Relaxed point defects in ZnMgAl2Ga2Te2Se6 (C2)

Each is one defect in a periodic cell, named by the atoms that it adds and removes. Nearby atoms may have rearranged, and its site needn't be the most stable one. Unless it was free, the lattice is the bulk crystal's, which may come from another functional.

Zn in place of one Se atom (Al8Ga8Mg4Se23Te8Zn5, charge -3, atomic moments summing to 0.4 μB), relaxed in r2SCAN+rVV10:
56
Lattice="-8.2416 0 7.9882 -8.1988 0 -8.0595 -0.0214 -11.0588 8.0238" pbc="T T T"
Se -8.065 -1.176 -5.96
Mg -8.322 -5.281 -4.01
Se -8.133 -7.014 -2.062
Ga -6.165 -2.537 -2.104
Se -12.367 -1.363 -2.147
Se -8.185 -1.165 -2.132
Se -4.102 -1.28 -2.032
Te -10.283 -3.945 -0.838
Al -8.309 -5.519 -0.198
Zn -8.227 -10.994 -0.047
Zn -4.085 -5.409 0.025
Al -12.309 -0.187 -0.02
Al -4.14 -0.014 -0.002
Te -6.263 -3.901 0.105
Se -8.354 -6.841 1.829
Ga -6.241 -8.075 1.942
Se -12.047 -1.539 1.87
Se -4.094 -1.346 1.936
Ga -9.713 -3.077 1.989
Se -4.213 -6.793 2.097
Se -12.306 -6.691 2.057
Se -7.94 -1.102 2.097
Ga -1.887 -2.587 2.624
Mg -12.361 -10.824 3.853
Al -8.171 -10.795 3.944
Se -6.338 -4.026 3.934
Se -14.349 -3.937 3.925
Se -10.172 -9.417 3.95
Se -6.231 -9.399 3.976
Mg -8.542 -5.327 3.95
Al -12.379 -5.318 4.082
Al -4.265 -5.348 4.087
Se -10.577 -3.926 4.449
Zn -2.395 -3.948 4.529
Se -8.28 -1.214 5.843
Ga -2.113 -8.093 5.939
Se -4.291 -7.026 5.921
Ga -6.278 -2.599 5.851
Ga -10.347 -8.097 5.977
Se -12.445 -6.855 5.965
Se -8.264 -6.874 6.027
Te -14.321 -9.535 7.769
Te -6.13 -9.365 7.826
Zn -4.098 -5.498 7.853
Al -8.292 -5.493 7.992
Zn -8.196 -10.926 8.062
Te -10.381 -9.496 8.147
Te -6.21 -3.915 8.103
Te -2.127 -9.452 8.162
Te -10.245 -3.829 8.16
Ga -6.156 -8.016 10.041
Se -8.273 -6.848 9.964
Mg -12.334 -10.942 11.798
Se -10.198 -9.448 11.94
Al -8.162 -10.754 11.968
Se -6.223 -9.292 12.093

Zn in place of one Te atom (Al8Ga8Mg4Se24Te7Zn5, charge +2), relaxed in r2SCAN+rVV10:
56
Lattice="-8.2416 0 7.9882 -8.1988 0 -8.0595 -0.0214 -11.0588 8.0238" pbc="T T T"
Se -8.212 -1.393 -6.007
Mg -8.184 -5.228 -4.019
Se -8.159 -6.944 -2.057
Se -12.226 -1.36 -2.101
Se -8.217 -1.345 -2.099
Se -4.062 -1.346 -1.91
Ga -6.141 -2.615 -1.445
Te -10.207 -3.903 -0.301
Al -12.317 -0.034 -0.101
Al -8.651 -5.883 -0.046
Zn -6.193 -2.707 1.108
Se -12.386 -1.395 1.864
Se -4.179 -1.289 1.908
Ga -6.193 -8.261 1.977
Se -8.187 -6.85 1.988
Ga -10.326 -2.625 1.967
Ga -2.093 -2.629 1.993
Se -8.221 -1.297 1.961
Se -4.142 -6.931 2.096
Se -12.367 -6.747 2.067
Se -6.066 -3.897 3.718
Se -10.115 -9.508 3.829
Al -4.118 -5.372 3.925
Al -8.208 -10.995 3.968
Mg -4.155 -10.967 4.003
Mg -12.352 -10.774 3.969
Se -6.297 -9.526 4.011
Al -12.379 -5.297 4.014
Mg -8.267 -5.264 4.004
Se -10.415 -3.879 4
Se -2.226 -3.917 4.008
Se -14.284 -3.896 4.379
Ga -10.209 -8.166 5.823
Se -12.327 -6.932 5.815
Se -4.144 -6.837 5.845
Ga -6.135 -2.525 5.811
Se -8.246 -1.333 5.807
Ga -2.087 -8.174 5.86
Se -8.151 -6.884 5.971
Te -14.395 -9.512 7.72
Te -10.338 -3.932 7.728
Te -6.164 -9.38 7.799
Al -4.113 -10.952 7.95
Zn -8.258 -10.946 7.864
Al -8.241 -5.529 7.939
Zn -11.927 -5.926 7.971
Zn -4.149 -5.515 7.959
Te -6.205 -3.902 8.029
Zn -8.261 -0.027 7.951
Te -10.338 -9.417 8.093
Te -2.061 -9.4 8.154
Ga -6.233 -8.041 10.018
Se -8.301 -6.782 9.971
Se -10.218 -9.533 11.869
Al -8.224 -10.873 11.972
Se -6.334 -9.414 12.016

Zn in place of one Te atom (Al8Ga8Mg4Se24Te7Zn5, charge -2), relaxed in r2SCAN+rVV10:
56
Lattice="-8.2416 0 7.9882 -8.1988 0 -8.0595 -0.0214 -11.0588 8.0238" pbc="T T T"
Se -8.228 -1.317 -5.99
Mg -8.144 -5.245 -3.955
Se -8.224 -1.284 -2.203
Se -12.287 -1.347 -2.062
Se -3.938 -1.207 -2.08
Se -8.179 -6.785 -1.914
Ga -6.04 -2.542 -1.724
Te -10.315 -3.957 -0.22
Zn -8.254 -0.001 -0.129
Zn -12.351 -5.525 -0.023
Zn -6.164 -4.118 0.013
Al -8.148 -5.407 0.144
Zn -4.222 -5.379 0.099
Se -4.206 -1.404 1.851
Se -12.403 -1.289 1.904
Se -8.366 -6.945 2.019
Ga -10.347 -2.582 1.954
Ga -2.093 -2.618 1.971
Se -8.221 -1.358 1.996
Ga -6.229 -8.059 2.05
Se -12.348 -6.844 2.083
Se -4.07 -6.954 2.161
Mg -12.361 -10.904 3.877
Mg -4.107 -10.74 3.946
Se -10.222 -9.478 3.891
Se -6.054 -3.961 3.897
Al -8.277 -10.897 3.955
Se -6.341 -9.465 4.005
Al -4.112 -5.414 3.986
Al -12.384 -5.331 3.995
Mg -8.251 -5.332 3.983
Se -14.247 -3.859 4.032
Se -10.416 -3.918 3.969
Se -2.203 -3.938 4.003
Se -8.228 -1.328 5.847
Ga -10.292 -8.084 5.87
Ga -1.992 -8.069 5.949
Se -4.126 -6.852 5.922
Se -12.31 -6.789 5.904
Ga -6.154 -2.614 5.922
Se -8.169 -6.884 6.027
Te -6.17 -9.46 7.838
Te -14.402 -9.421 7.792
Te -10.228 -3.955 7.763
Al -12.372 -11.041 7.934
Al -4.09 -11.044 7.938
Al -8.232 -5.531 8.005
Te -10.329 -9.439 8.1
Te -2.08 -9.419 8.175
Te -6.206 -3.921 8.168
Se -8.279 -6.822 10.02
Ga -6.225 -8.103 10.053
Al -8.242 -10.929 11.94
Se -10.121 -9.432 11.911
Se -6.315 -9.486 12.039
Zn -8.268 -11.039 15.982

Zn in place of one Te atom (Al8Ga8Mg4Se24Te7Zn5, charge -4), relaxed in r2SCAN+rVV10:
56
Lattice="-8.2416 0 7.9882 -8.1988 0 -8.0595 -0.0214 -11.0588 8.0238" pbc="T T T"
Se -8.072 -1.2 -6.013
Mg -8.238 -5.243 -3.923
Se -8.186 -1.186 -2.227
Se -12.348 -1.276 -2.069
Se -3.981 -1.147 -2.094
Se -8.184 -6.852 -1.918
Ga -6.056 -2.506 -1.704
Te -10.425 -3.938 -0.48
Zn -8.16 -10.963 -0.03
Zn -4.266 -5.364 0.023
Zn -6.24 -4.127 -0.007
Al -4.046 -0.044 -0.016
Al -8.271 -5.352 0.07
Se -4.078 -1.49 1.847
Ga -10.203 -2.824 1.94
Se -12.334 -1.343 1.893
Ga -6.21 -7.978 2.036
Se -8.376 -6.884 2.001
Ga -1.842 -2.936 1.994
Se -8.12 -1.291 1.992
Se -12.355 -6.77 2.085
Se -4.065 -6.847 2.186
Al -8.196 -10.832 3.89
Mg -4.096 -10.754 3.863
Se -10.213 -9.486 3.886
Se -6.276 -9.373 4.003
Mg -8.319 -5.352 4.04
Se -6.097 -3.996 3.962
Al -4.127 -5.432 4.126
Al -12.383 -5.337 4.08
Se -14.286 -3.902 4.092
Se -10.445 -3.935 4.212
Se -2.281 -3.978 4.354
Se -8.22 -1.228 5.842
Ga -10.319 -8.122 5.871
Se -12.385 -6.91 5.889
Ga -6.192 -2.578 5.933
Ga -2.027 -8.093 5.958
Se -8.161 -6.991 6.016
Se -4.225 -6.993 5.956
Te -10.307 -3.965 7.466
Te -14.345 -9.349 7.788
Zn -8.227 -11.033 7.933
Te -6.119 -9.457 7.868
Al -8.347 -5.522 7.911
Al -12.377 -11.057 7.994
Zn -4.2 -5.523 7.982
Te -10.324 -9.451 8.107
Te -6.286 -3.936 8.148
Te -2.08 -9.428 8.181
Ga -6.228 -8.05 10.047
Se -8.299 -6.766 9.992
Mg -4.146 -10.945 11.842
Al -8.186 -10.878 11.892
Se -10.112 -9.421 11.905
Se -6.26 -9.432 12.036

Zn in place of one Te atom (Al8Ga8Mg4Se24Te7Zn5, charge +1, atomic moments summing to 0.5 μB), loosely relaxed in r2SCAN+rVV10:
56
Lattice="-8.2416 0 7.9882 -8.1988 0 -8.0595 -0.0214 -11.0588 8.0238" pbc="T T T"
Se -8.266 -1.389 -6.005
Mg -8.174 -5.249 -3.998
Se -8.242 -1.31 -2.151
Se -12.263 -1.376 -2.082
Se -3.98 -1.28 -2.017
Se -8.039 -6.736 -1.907
Ga -6.092 -2.501 -1.757
Te -10.229 -3.898 -0.245
Zn -12.295 -5.528 -0.064
Al -12.358 -0.033 -0.092
Al -8.094 -5.368 0.123
Zn -6.543 -3.232 0.697
Se -4.305 -1.442 1.814
Se -8.328 -6.887 1.947
Se -12.406 -1.318 1.921
Ga -6.294 -8.184 1.987
Ga -10.359 -2.586 1.968
Ga -2.158 -2.631 1.987
Se -8.204 -1.353 1.954
Se -4.198 -6.905 2.1
Se -12.348 -6.8 2.077
Se -6.079 -3.963 3.831
Al -8.247 -10.951 3.934
Se -10.185 -9.509 3.857
Mg -4.09 -10.777 3.977
Se -6.336 -9.49 3.999
Mg -8.272 -5.351 3.988
Al -4.121 -5.385 3.98
Al -12.357 -5.309 3.987
Se -10.403 -3.901 3.993
Se -2.223 -3.933 4.003
Se -14.261 -3.867 4.166
Se -12.371 -6.91 5.831
Se -8.246 -1.35 5.818
Ga -10.266 -8.178 5.867
Se -4.066 -6.862 5.887
Ga -6.155 -2.586 5.872
Ga -1.909 -8.04 6.006
Se -8.189 -6.922 6
Te -14.418 -9.486 7.737
Te -10.32 -3.946 7.728
Te -6.166 -9.405 7.801
Zn -8.262 -10.98 7.893
Al -4.116 -11.004 7.944
Zn -8.265 -0.03 7.947
Zn -11.966 -5.888 7.982
Al -8.241 -5.558 7.965
Te -10.36 -9.449 8.124
Te -6.202 -3.945 8.098
Te -2.067 -9.43 8.205
Ga -6.225 -8.074 10.035
Se -8.3 -6.819 9.993
Mg -4.171 -10.914 11.936
Al -8.192 -10.901 11.966
Se -6.289 -9.458 12.025
Se -10.098 -9.428 11.974

Zn in place of one Te atom (Al8Ga8Mg4Se24Te7Zn5, charge -3, atomic moments summing to 0.6 μB), relaxed in r2SCAN+rVV10:
56
Lattice="-8.2416 0 7.9882 -8.1988 0 -8.0595 -0.0214 -11.0588 8.0238" pbc="T T T"
Se -8.146 -1.243 -6.013
Mg -8.19 -5.258 -3.927
Se -8.196 -1.238 -2.224
Se -12.308 -1.319 -2.066
Se -3.954 -1.183 -2.091
Se -8.192 -6.832 -1.911
Ga -6.043 -2.529 -1.717
Te -10.353 -3.95 -0.314
Al -4.069 -0.009 -0.06
Zn -6.19 -4.134 -0.008
Al -8.194 -5.391 0.105
Zn -4.232 -5.381 0.07
Se -4.205 -1.436 1.84
Se -12.414 -1.306 1.895
Ga -6.212 -8.016 2.045
Se -8.363 -6.915 2.013
Ga -2.02 -2.694 1.982
Ga -10.315 -2.638 1.951
Se -8.183 -1.317 1.985
Se -12.345 -6.817 2.088
Se -4.062 -6.906 2.181
Al -8.221 -10.859 3.919
Mg -4.105 -10.742 3.91
Se -10.214 -9.491 3.887
Se -6.073 -3.986 3.926
Se -6.301 -9.405 4.015
Al -12.382 -5.341 4.037
Mg -8.285 -5.343 4.019
Al -4.113 -5.428 4.064
Se -2.237 -3.968 4.142
Se -14.269 -3.893 4.06
Se -10.433 -3.93 4.057
Se -8.208 -1.281 5.847
Ga -10.314 -8.115 5.871
Se -12.349 -6.851 5.902
Se -4.185 -6.937 5.945
Ga -6.161 -2.61 5.928
Ga -2.021 -8.094 5.953
Se -8.173 -6.945 6.022
Te -10.257 -3.966 7.645
Te -14.365 -9.367 7.78
Te -6.148 -9.446 7.848
Zn -16.419 -10.984 7.932
Zn -8.247 -11.039 7.898
Al -12.378 -11.042 7.954
Al -8.277 -5.535 7.961
Zn -4.156 -5.536 8.015
Te -10.326 -9.448 8.109
Te -2.084 -9.43 8.181
Te -6.228 -3.944 8.164
Se -8.28 -6.801 10.007
Ga -6.22 -8.079 10.055
Al -8.21 -10.905 11.919
Mg -4.157 -10.923 11.892
Se -10.117 -9.432 11.904
Se -6.287 -9.457 12.045

Zn in place of one Al atom (Al7Ga8Mg4Se24Te8Zn5, charge -1), relaxed in r2SCAN+rVV10:
56
Lattice="-8.2416 0 7.9882 -8.1988 0 -8.0595 -0.0214 -11.0588 8.0238" pbc="T T T"
Se -8.202 -1.31 -5.95
Mg -8.211 -5.324 -4.016
Se -8.132 -6.907 -2.054
Se -8.2 -1.319 -2.139
Ga -6.108 -2.603 -2.038
Se -12.283 -1.331 -2.029
Se -4.031 -1.341 -1.997
Te -10.252 -3.912 -0.239
Zn -12.299 -5.473 -0.058
Zn -8.222 -11.019 -0.03
Zn -8.228 -5.551 -0.042
Zn -4.147 -5.469 -0.01
Al -12.352 -0.001 -0.043
Te -6.198 -3.914 0.159
Se -12.401 -1.339 1.93
Se -8.307 -6.898 1.979
Ga -10.327 -2.606 1.966
Ga -2.09 -2.572 2.042
Se -4.162 -1.324 1.956
Ga -6.246 -8.066 2.054
Se -12.337 -6.841 2.05
Se -4.123 -6.838 2.091
Se -8.236 -1.324 2.07
Se -10.167 -9.464 3.941
Mg -8.24 -5.326 3.95
Se -14.274 -3.922 3.916
Se -6.062 -3.923 3.949
Al -8.22 -10.888 3.988
Mg -12.348 -10.832 3.96
Mg -4.125 -10.843 3.997
Se -6.292 -9.461 4.04
Al -12.34 -5.356 3.959
Al -4.12 -5.354 3.993
Se -10.414 -3.917 4.007
Se -2.187 -3.915 4.046
Ga -10.264 -8.098 5.929
Ga -2.001 -8.064 5.936
Se -12.345 -6.832 5.872
Se -4.12 -6.83 5.9
Ga -6.159 -2.577 5.947
Se -8.237 -1.298 5.887
Se -8.179 -6.869 6.015
Te -6.167 -9.451 7.831
Te -14.39 -9.43 7.81
Te -10.275 -3.914 7.807
Al -4.12 -11.055 7.995
Zn -8.244 -11.049 7.986
Al -8.25 -5.53 7.987
Te -10.325 -9.457 8.142
Te -2.1 -9.432 8.162
Te -6.218 -3.924 8.163
Ga -6.224 -8.096 10.049
Se -8.306 -6.861 9.963
Se -10.199 -9.464 11.941
Al -8.264 -10.888 11.988
Se -6.326 -9.458 12.043

Ga in place of one Se atom (Al8Ga9Mg4Se23Te8Zn4, charge +1), relaxed in r2SCAN+rVV10:
56
Lattice="-8.2416 0 7.9882 -8.1988 0 -8.0595 -0.0214 -11.0588 8.0238" pbc="T T T"
Se -8.227 -1.26 -5.912
Mg -8.233 -5.266 -4.115
Se -8.12 -6.848 -2.057
Ga -6.177 -2.568 -2.085
Se -12.303 -1.364 -2.061
Se -8.249 -1.284 -2.135
Se -4.078 -1.345 -1.99
Te -10.301 -3.942 -0.22
Al -8.242 -5.531 -0.061
Al -12.343 -0.069 -0.06
Zn -8.243 -11.032 -0.018
Zn -12.4 -5.462 0.029
Zn -4.212 -5.436 -0.049
Zn -8.344 -0.01 -0.02
Te -6.266 -3.855 0.162
Ga -6.155 -8.084 1.925
Se -8.271 -6.922 1.91
Se -12.441 -1.473 1.885
Ga -10.309 -2.644 2.026
Ga -2.114 -2.528 2.029
Se -4.149 -1.186 2.01
Se -12.374 -6.843 2.085
Se -4.101 -6.812 2.053
Se -8.237 -1.345 2.083
Se -6.204 -9.513 3.933
Mg -8.174 -5.381 3.929
Al -4.109 -5.303 3.925
Se -14.279 -3.902 3.897
Se -6.078 -3.922 3.9
Al -8.281 -10.817 4.028
Mg -12.213 -10.648 4.049
Al -12.37 -5.373 4.024
Se -10.363 -4.018 4.046
Se -2.202 -3.87 4.039
Se -10.022 -9.196 4.23
Ga -6.601 -7.475 5.69
Se -12.383 -6.844 5.922
Se -4.007 -6.768 5.888
Ga -6.201 -2.578 5.924
Se -8.272 -1.297 5.889
Ga -1.946 -8.162 5.962
Ga -10.06 -7.685 6.312
Al -8.612 -5.863 7.74
Te -14.386 -9.491 7.752
Te -6.256 -9.42 7.831
Te -10.359 -3.889 7.786
Al -4.128 -11.027 7.969
Te -6.481 -4.197 7.966
Te -2.119 -9.416 8.215
Te -10.388 -9.489 8.259
Se -8.392 -6.889 9.934
Ga -6.287 -8.029 10.074
Mg -12.264 -10.948 11.927
Se -10.172 -9.461 11.942
Al -8.234 -10.894 11.995
Se -6.317 -9.44 12.018

Ga in place of one Se atom (Al8Ga9Mg4Se23Te8Zn4, charge +3), relaxed in r2SCAN+rVV10:
56
Lattice="-8.2416 0 7.9882 -8.1988 0 -8.0595 -0.0214 -11.0588 8.0238" pbc="T T T"
Se -8.153 -1.268 -5.897
Ga -10.232 -2.707 -2.906
Se -8.225 -1.235 -2.162
Ga -6.111 -2.636 -2.099
Se -12.296 -1.28 -2.15
Se -8.195 -6.969 -1.993
Se -4.047 -1.419 -2.017
Te -10.279 -3.961 -0.332
Al -8.19 -5.58 -0.082
Zn -4.129 -5.456 0
Al -4.107 -0.11 -0.012
Te -6.233 -3.908 0.136
Ga -6.246 -8.187 1.925
Se -8.309 -6.899 1.888
Ga -10.292 -2.48 1.944
Se -12.4 -1.357 1.861
Se -12.347 -6.857 2.027
Se -4.192 -1.353 2.049
Se -8.176 -1.331 2.042
Se -4.129 -6.934 2.06
Ga -2.052 -2.47 2.409
Se -14.251 -3.878 3.83
Al -8.226 -10.755 3.924
Mg -12.373 -10.659 3.855
Se -10.166 -9.356 3.909
Mg -15.945 -5.711 3.912
Al -12.309 -5.336 3.919
Mg -8.293 -5.323 3.916
Se -10.399 -3.888 3.903
Se -6.059 -3.932 3.867
Mg -4.15 -10.881 3.983
Se -6.274 -9.392 4.014
Al -4.673 -5.805 4.032
Se -8.256 -1.35 5.845
Ga -2.046 -8.257 5.943
Ga -10.26 -8.039 5.924
Se -12.333 -6.753 5.876
Ga -6.206 -2.628 5.91
Se -4.112 -6.903 5.991
Se -8.184 -6.799 6.01
Te -14.402 -9.525 7.704
Te -6.138 -9.517 7.738
Al -12.313 -11.039 7.962
Al -8.259 -5.483 7.992
Zn -4.234 -5.508 8.029
Zn -8.271 -0.041 7.964
Zn -8.267 -10.974 8.068
Te -10.332 -9.407 8.134
Te -2.122 -9.526 8.19
Te -10.298 -3.88 8.171
Te -6.223 -3.863 8.164
Ga -6.233 -8.155 9.942
Se -8.337 -6.936 9.886
Se -10.218 -9.493 11.893
Al -8.259 -10.893 11.977
Se -6.375 -9.384 12.016

Ga in place of one Se atom (Al8Ga9Mg4Se23Te8Zn4, charge -1), relaxed in r2SCAN+rVV10:
56
Lattice="-8.2416 0 7.9882 -8.1988 0 -8.0595 -0.0214 -11.0588 8.0238" pbc="T T T"
Se -8.223 -1.368 -5.944
Mg -8.198 -5.273 -4.033
Se -8.245 -1.329 -2.1
Se -8.15 -6.874 -2.013
Ga -6.154 -2.588 -2.04
Se -12.26 -1.357 -2.04
Se -4.075 -1.345 -1.979
Te -10.208 -3.938 -0.199
Zn -12.303 -5.498 -0.05
Al -12.392 -0.004 -0.079
Al -8.176 -5.573 0.002
Al -4.147 -0.016 0.003
Te -6.106 -4.001 0.126
Se -8.273 -6.936 1.935
Ga -4.173 -6.626 1.933
Se -12.364 -1.331 1.917
Ga -6.061 -8.131 2.034
Se -12.354 -6.854 2.01
Ga -10.285 -2.56 1.992
Se -4.192 -1.355 1.978
Se -8.204 -1.293 2.043
Ga -2.108 -2.625 2.054
Se -10.17 -9.503 3.93
Al -12.314 -5.336 3.882
Mg -8.166 -5.336 3.918
Se -14.258 -3.902 3.906
Al -8.241 -10.949 3.987
Mg -12.375 -10.832 3.965
Mg -4.172 -10.844 4.009
Se -6.354 -9.531 4.047
Al -3.955 -5.389 4.035
Se -5.975 -3.973 3.974
Se -10.368 -3.931 3.978
Se -2.106 -3.811 4.148
Se -12.35 -6.861 5.714
Se -8.25 -1.332 5.813
Ga -10.268 -8.092 5.881
Ga -6.154 -2.581 5.914
Ga -2.03 -8.11 6.018
Se -8.19 -6.857 6.005
Se -4.094 -6.847 5.968
Te -10.238 -3.822 7.736
Te -14.47 -9.538 7.777
Te -6.189 -9.436 7.804
Zn -12.185 -5.628 7.814
Zn -8.296 -10.983 7.989
Al -8.261 -5.48 7.962
Zn -8.258 -0.085 7.973
Te -10.408 -9.392 8.144
Te -2.095 -9.519 8.198
Te -6.19 -3.914 8.153
Ga -6.263 -8.08 10.017
Se -8.337 -6.817 9.953
Al -8.267 -10.865 11.969
Se -10.228 -9.444 11.979
Se -6.347 -9.418 12.033

Ga in place of one Se atom (Al8Ga9Mg4Se23Te8Zn4, charge -3), relaxed in r2SCAN+rVV10:
56
Lattice="-8.2416 0 7.9882 -8.1988 0 -8.0595 -0.0214 -11.0588 8.0238" pbc="T T T"
Se -8.238 -1.307 -5.963
Mg -8.257 -5.27 -4.071
Ga -6.174 -2.639 -2.072
Se -8.264 -1.348 -2.146
Se -8.197 -6.829 -2.017
Se -12.302 -1.372 -2.029
Se -4.099 -1.322 -2.029
Te -10.215 -3.897 -0.206
Zn -12.297 -5.495 -0.04
Al -8.187 -5.547 0.024
Al -4.147 -0.005 -0.044
Te -6.064 -4.045 0.11
Se -8.281 -6.939 1.919
Se -12.369 -1.291 1.928
Ga -3.548 -7.062 2.036
Se -12.27 -6.879 2.013
Ga -10.298 -2.542 2.004
Se -4.186 -1.316 1.956
Ga -5.835 -7.88 2.082
Ga -2.102 -2.599 2.051
Se -8.219 -1.28 2.064
Al -3.983 -5.49 3.839
Se -10.219 -9.495 3.926
Al -12.299 -5.373 3.888
Mg -8.173 -5.342 3.888
Se -14.259 -3.968 3.852
Al -8.255 -10.907 3.989
Mg -12.419 -10.838 3.99
Mg -4.236 -10.747 3.994
Se -5.978 -4.025 3.973
Se -10.376 -3.922 3.987
Se -6.411 -9.466 4.056
Se -2.156 -3.801 4.121
Se -12.342 -6.826 5.773
Se -8.285 -1.313 5.847
Ga -10.292 -8.094 5.894
Ga -6.208 -2.639 5.918
Ga -2.082 -8.071 5.979
Se -8.222 -6.831 6.015
Se -4.116 -6.789 5.956
Te -14.439 -9.465 7.804
Te -6.204 -9.441 7.804
Te -10.291 -3.822 7.752
Al -12.438 -11.045 7.929
Zn -8.281 -11.049 7.934
Al -8.312 -5.477 7.994
Zn -8.233 -0.003 7.95
Te -10.352 -9.47 8.114
Zn -12.221 -5.747 8.087
Te -2.111 -9.488 8.162
Te -6.213 -3.947 8.203
Ga -6.243 -8.051 10.019
Se -8.394 -6.872 9.952
Al -8.293 -10.86 12.015
Se -10.239 -9.429 11.951
Se -6.371 -9.405 12.041

Ga in place of one Se atom (Al8Ga9Mg4Se23Te8Zn4, charge +2, atomic moments summing to 0.6 μB), relaxed in r2SCAN+rVV10:
56
Lattice="-8.2416 0 7.9882 -8.1988 0 -8.0595 -0.0214 -11.0588 8.0238" pbc="T T T"
Se -8.16 -1.275 -5.925
Mg -8.241 -5.333 -4.148
Se -8.187 -6.856 -2.058
Ga -6.163 -2.592 -2.096
Se -8.244 -1.31 -2.138
Se -4.057 -1.379 -2.047
Se -12.279 -1.332 -2.046
Te -10.291 -3.885 -0.219
Al -8.253 -5.508 -0.082
Al -4.025 -0.078 -0.072
Zn -8.229 -11.021 -0.017
Zn -4.156 -5.455 -0.031
Zn -8.355 -0.062 -0.021
Zn -12.354 -5.429 0.058
Te -6.23 -3.887 0.152
Se -8.329 -6.879 1.906
Se -12.503 -1.336 1.883
Se -4.095 -1.348 1.948
Ga -6.202 -8.027 1.988
Ga -2.012 -2.612 1.994
Ga -10.401 -2.544 2.007
Se -12.322 -6.857 2.076
Se -4.118 -6.817 2.086
Se -8.276 -1.343 2.099
Mg -8.285 -5.05 3.631
Al -4.12 -5.307 3.948
Se -14.317 -3.927 3.884
Al -8.301 -10.857 4.022
Mg -12.282 -10.785 3.955
Mg -4.11 -10.843 3.979
Se -10.117 -9.312 4.043
Al -12.394 -5.361 3.979
Se -10.483 -3.884 4.035
Se -6.066 -3.908 3.973
Se -2.179 -3.911 4.031
Se -6.323 -9.357 4.076
Se -12.369 -6.828 5.896
Se -4.097 -6.764 5.935
Se -8.269 -1.288 5.905
Ga -2.006 -8.171 5.981
Ga -6.176 -2.524 5.971
Ga -10.192 -7.927 6.089
Ga -6.619 -7.576 6.093
Al -8.266 -5.818 7.726
Te -10.234 -4.018 7.737
Te -14.416 -9.413 7.796
Al -12.386 -11.037 7.937
Te -6.197 -9.574 7.955
Te -6.344 -4.027 8.097
Te -10.343 -9.447 8.23
Te -2.123 -9.438 8.224
Se -8.313 -6.941 9.859
Ga -6.218 -8.071 10.122
Se -10.202 -9.435 11.94
Al -8.264 -10.882 12.01
Se -6.312 -9.467 12.067

Ga in place of one Te atom (Al8Ga9Mg4Se24Te7Zn4, charge +1), relaxed in r2SCAN+rVV10:
56
Lattice="-8.2416 0 7.9882 -8.1988 0 -8.0595 -0.0214 -11.0588 8.0238" pbc="T T T"
Se -8.225 -1.324 -5.994
Mg -8.192 -5.275 -3.966
Se -8.181 -1.271 -2.153
Se -12.257 -1.359 -2.041
Se -3.905 -1.219 -2.033
Se -8.149 -6.867 -1.931
Ga -5.988 -2.369 -1.938
Te -10.208 -3.933 -0.234
Ga -6.579 -3.859 -0.099
Al -12.34 -0.002 -0.072
Al -8.297 -5.671 0.152
Se -4.243 -1.415 1.859
Se -12.399 -1.337 1.906
Ga -6.288 -8.166 2.037
Ga -10.326 -2.577 1.978
Ga -2.113 -2.572 2.024
Se -8.204 -1.352 1.99
Se -8.384 -6.972 2.1
Se -12.34 -6.808 2.076
Se -4.243 -6.806 2.109
Mg -12.374 -10.914 3.899
Al -8.243 -10.897 3.943
Mg -4.085 -10.774 3.926
Se -10.204 -9.501 3.896
Se -6.072 -3.897 3.902
Se -6.305 -9.474 4.043
Al -12.34 -5.303 3.969
Mg -8.236 -5.289 4.04
Al -4.13 -5.309 4.015
Se -10.402 -3.886 4.008
Se -2.194 -3.904 4.03
Se -14.27 -3.885 4.089
Se -12.36 -6.874 5.844
Se -8.245 -1.309 5.847
Ga -10.257 -8.157 5.896
Ga -2.027 -8.117 5.94
Se -4.117 -6.833 5.881
Ga -6.157 -2.556 5.933
Se -8.187 -6.895 6.034
Te -14.401 -9.444 7.777
Te -6.162 -9.408 7.822
Te -10.287 -3.905 7.764
Zn -8.248 -10.986 7.946
Al -4.116 -11.006 7.992
Zn -0.042 -11.031 7.987
Zn -11.909 -5.859 7.993
Al -8.223 -5.535 8
Zn -4.136 -5.525 7.995
Te -10.336 -9.425 8.159
Te -2.089 -9.413 8.191
Te -6.2 -3.91 8.163
Se -8.292 -6.819 10.012
Ga -6.223 -8.085 10.055
Al -8.221 -10.901 11.948
Se -10.133 -9.422 11.891
Se -6.303 -9.462 12.042

Ga in place of one Te atom (Al8Ga9Mg4Se24Te7Zn4, charge +3), loosely relaxed in r2SCAN+rVV10:
56
Lattice="-8.2416 0 7.9882 -8.1988 0 -8.0595 -0.0214 -11.0588 8.0238" pbc="T T T"
Se -8.237 -1.371 -5.975
Mg -8.292 -5.339 -4.025
Ga -6.12 -2.233 -2.508
Se -8.263 -1.31 -2.163
Se -12.237 -1.372 -2.057
Se -8.095 -6.902 -1.971
Se -4.005 -1.366 -1.995
Te -10.204 -3.858 -0.265
Al -12.335 -0.041 -0.07
Al -8.541 -5.749 0.011
Ga -6.258 -3.212 1.334
Se -12.379 -1.356 1.928
Se -4.234 -1.377 1.909
Ga -6.209 -8.225 1.984
Se -8.237 -6.868 2.006
Se -12.313 -6.83 2.036
Ga -10.322 -2.596 2.01
Ga -2.105 -2.641 2.023
Se -8.198 -1.318 2.02
Se -4.157 -6.898 2.1
Al -8.269 -10.881 3.902
Se -10.188 -9.449 3.853
Se -6.079 -3.982 3.944
Mg -12.366 -10.837 3.966
Mg -4.07 -10.798 3.954
Se -6.31 -9.49 4.023
Al -12.296 -5.37 3.953
Al -4.094 -5.409 3.99
Se -14.312 -4.004 3.954
Se -10.412 -3.891 4.031
Mg -8.298 -5.331 4.059
Se -2.235 -3.914 4.054
Se -12.365 -6.893 5.846
Se -8.254 -1.345 5.846
Ga -10.253 -8.163 5.896
Se -4.096 -6.87 5.899
Ga -2.02 -8.159 5.96
Se -8.177 -6.918 6.026
Ga -6.147 -2.525 5.954
Te -14.402 -9.509 7.743
Te -6.17 -9.396 7.784
Te -10.302 -3.916 7.754
Zn -8.221 -10.975 7.942
Al -4.18 -11.016 7.975
Zn -11.941 -5.855 7.986
Al -8.235 -5.548 7.982
Zn -4.119 -5.514 7.979
Zn -8.26 -0.035 7.966
Te -10.334 -9.476 8.131
Te -6.197 -3.927 8.136
Te -2.098 -9.488 8.185
Ga -6.218 -8.076 10.036
Se -8.314 -6.867 9.967
Se -10.124 -9.457 11.924
Al -8.184 -10.875 12.016
Se -6.296 -9.418 12.045
